Relaxed structures: P63/mmc Sr(0001) on R-3m GeSb2Te4(0001)

1 cell of Sr(0001) on 1 of GeSb2Te4(0001), with [1-210] along [1-210]; the film is strained by −0.4% and −0.4% in the plane and +0.1% along its normal. The learned potential PET-MAD placed the film on the substrate, for up to three pairs of terminations. DFT then relaxed up to 6 Å on each side of the interface, with the rest of the substrate held and the rest of the film rigid, and the same atoms of each slab alone.

The interface (Ge2Sb4Sr4Te8), relaxed in r2SCAN+rVV10:
18
Lattice="4.2598 0 0 -2.1299 3.6891 0 0 0 51.2" pbc="T T F"
Te 0.002 2.46 6.879
Sb 2.136 1.232 8.579
Te 0.001 0.002 10.589
Ge 0 2.459 12.245
Te 2.13 1.23 13.934
Sb 0 0 15.943
Te 0 2.459 17.643
Te 2.13 1.23 20.598
Sb 0 0 22.298
Te 0 2.459 24.306
Ge 2.13 1.23 25.995
Te -2.118 3.683 27.739
Sb 0.018 2.449 29.639
Te 2.144 1.219 31.602
Sr 0.009 2.452 33.822
Sr 2.142 1.236 37.392
Sr 0.015 2.462 40.889
Sr 2.15 1.231 44.342

The strained slab of P63/mmc Sr(0001) alone (Sr4), relaxed in r2SCAN+rVV10:
4
Lattice="4.2598 0 0 -2.1299 3.6891 0 0 0 24" pbc="T T F"
Sr 0.001 2.48 6.79
Sr 2.132 1.257 10.24
Sr -0.004 2.473 13.758
Sr 2.131 1.241 17.21
